Relaxed structures: I41/a SrMoO4(001) on Pbca PdS2(001)

1 cell of SrMoO4(001) on 1 of PdS2(001), with [010] along [100]; the film is strained by +3.1% and +1.6% in the plane and −2.2% along its normal. The learned potential PET-MAD placed the film on the substrate, for up to three pairs of terminations. DFT then relaxed up to 6 Å on each side of the interface, with the rest of the substrate held and the rest of the film rigid, and the same atoms of each slab alone.

The interface (7 Mo, 28 O, 12 Pd, 24 S and 7 Sr atoms), relaxed in r2SCAN+rVV10:
78
Lattice="5.4799 0 0 0 5.5589 0 0 0 56" pbc="T T F"
S 3.313 2.149 7.358
S 4.91 4.926 7.359
Pd 5.473 2.764 8.008
Pd 2.749 5.544 8.004
S 0.579 0.596 8.591
S 2.164 3.379 8.59
S 3.317 0.614 11.1
S 4.904 3.392 11.101
Pd 0 0 11.708
Pd 2.74 2.779 11.708
S 0.574 2.168 12.325
S 2.166 4.947 12.325
S 3.314 2.168 14.862
S 4.906 4.947 14.862
Pd 2.74 0 15.479
Pd 0 2.779 15.479
S 0.574 0.612 16.096
S 2.166 3.391 16.096
S 3.314 0.612 18.634
S 4.906 3.391 18.634
Pd 0 0 19.25
Pd 2.74 2.779 19.25
S 0.574 2.168 19.867
S 2.166 4.947 19.867
S 3.314 2.168 22.405
S 4.906 4.947 22.405
Pd 2.74 0.003 23.02
Pd 0 2.782 23.019
S 0.577 0.619 23.636
S 2.162 3.398 23.635
S 3.305 0.672 26.136
S 4.895 3.459 26.131
Pd 5.464 0.061 26.746
Pd 2.731 2.841 26.728
S 2.142 4.995 27.348
S 0.569 2.233 27.368
O 3.19 1.986 29.403
O 4.846 5.167 29.405
Mo 4.013 0.797 30.397
Sr 1.268 3.579 30.351
O 5.311 1.659 31.3
O 2.708 5.502 31.299
O 2.744 2.78 32.249
O 5.272 4.388 32.246
Sr 1.269 0.805 33.216
Mo 4.008 3.586 33.212
O 4.784 2.32 34.187
O 3.235 4.855 34.184
O 2.06 2.323 35.141
O 0.479 4.852 35.143
Sr 4.008 0.806 36.121
Mo 1.268 3.585 36.115
O 0.014 2.792 37.097
O 2.522 4.376 37.096
O 0.014 0.012 38.055
O 2.522 1.597 38.053
Mo 1.268 0.806 39.036
Sr 4.01 3.586 39.029
O 0.479 2.072 40.009
O 2.062 5.103 40.011
O 3.219 2.073 40.959
O 4.8 5.102 40.956
Mo 4.008 0.806 41.931
Sr 1.268 3.586 41.937
O 2.754 0.012 42.912
O 5.262 1.597 42.911
O 2.745 2.811 43.886
O 5.269 4.357 43.884
Sr 1.268 0.806 44.858
Mo 4.008 3.585 44.864
O 4.812 2.305 45.81
O 3.202 4.864 45.812
O 2.135 2.276 46.799
O 0.399 4.889 46.792
Sr 4.006 0.804 47.7
Mo 1.264 3.583 47.696
O 0.087 2.73 48.674
O 2.433 4.439 48.678

The strained slab of I41/a SrMoO4(001) alone (7 Mo, 28 O and 7 Sr atoms), relaxed in r2SCAN+rVV10:
42
Lattice="5.4799 0 0 0 5.5589 0 0 0 33.6" pbc="T T F"
O 3.168 1.996 7.159
O 4.848 5.202 7.159
Mo 4.008 0.82 8.145
Sr 1.268 3.599 8.13
O 5.31 1.689 9.051
O 2.706 5.509 9.05
O 2.74 2.796 10.021
O 5.278 4.401 10.021
Sr 1.269 0.82 10.979
Mo 4.009 3.599 10.982
O 4.782 2.331 11.956
O 3.237 4.869 11.955
O 2.061 2.336 12.914
O 0.48 4.865 12.917
Sr 4.008 0.819 13.895
Mo 1.268 3.598 13.889
O 0.015 2.805 14.87
O 2.523 4.389 14.87
O 0.015 0.025 15.829
O 2.522 1.61 15.827
Mo 1.269 0.819 16.81
Sr 4.01 3.599 16.803
O 0.479 2.085 17.783
O 2.062 5.116 17.785
O 3.22 2.086 18.732
O 4.801 5.115 18.73
Mo 4.008 0.819 19.704
Sr 1.268 3.599 19.71
O 2.754 0.025 20.686
O 5.263 1.61 20.685
O 2.745 2.824 21.66
O 5.269 4.37 21.657
Sr 1.269 0.819 22.631
Mo 4.008 3.598 22.638
O 4.813 2.318 23.584
O 3.203 4.877 23.586
O 2.136 2.289 24.573
O 0.4 4.902 24.566
Sr 4.006 0.817 25.474
Mo 1.264 3.596 25.47
O 0.088 2.743 26.448
O 2.433 4.452 26.452
